Relaxed structures: P4/mmm TaRu(101) on F-43m GaP(110)

3 cells of TaRu(101) on 2 of GaP(110), with [1-1-1] along [001]; the film is strained by +3.1% and −2.4% in the plane and −0.5% along its normal. The learned potential PET-MAD placed the film on the substrate, for up to three pairs of terminations. DFT then relaxed up to 6 Å on each side of the interface, with the rest of the substrate held and the rest of the film rigid, and the same atoms of each slab alone.

The strained slab of P4/mmm TaRu(101) alone (18 Ru and 18 Ta atoms), relaxed in r2SCAN+rVV10:
36
Lattice="0 5.4344 0 -7.6854 0 0 0 0 25.6" pbc="T T F"
Ta -1.794 0.7 7.05
Ta -6.917 2.512 7.05
Ta -4.355 4.323 7.05
Ru -4.351 1.605 7.315
Ru -1.789 3.416 7.315
Ru -6.913 5.228 7.315
Ta -5.64 0.706 9.347
Ru -0.512 1.612 9.336
Ta -3.078 2.517 9.347
Ru -5.636 3.424 9.336
Ta -0.516 4.329 9.347
Ru -3.074 5.235 9.336
Ru -4.345 1.586 11.486
Ru -1.783 3.398 11.486
Ru -6.907 5.209 11.486
Ta -1.765 0.661 11.707
Ta -6.889 2.473 11.707
Ta -4.327 4.284 11.707
Ta -5.332 0.262 13.911
Ru -0.209 1.167 13.911
Ta -2.771 2.073 13.911
Ru -5.332 2.979 13.911
Ta -0.209 3.885 13.911
Ru -2.771 4.79 13.911
Ta -1.464 0.225 16.178
Ru -4.026 1.127 16.158
Ta -6.588 2.037 16.178
Ru -1.464 2.938 16.158
Ta -4.026 3.848 16.178
Ru -6.588 4.75 16.158
Ru -0.179 1.122 18.217
Ru -5.303 2.933 18.217
Ru -2.741 4.745 18.217
Ta -5.305 0.223 18.431
Ta -2.743 2.034 18.431
Ta -0.181 3.846 18.431
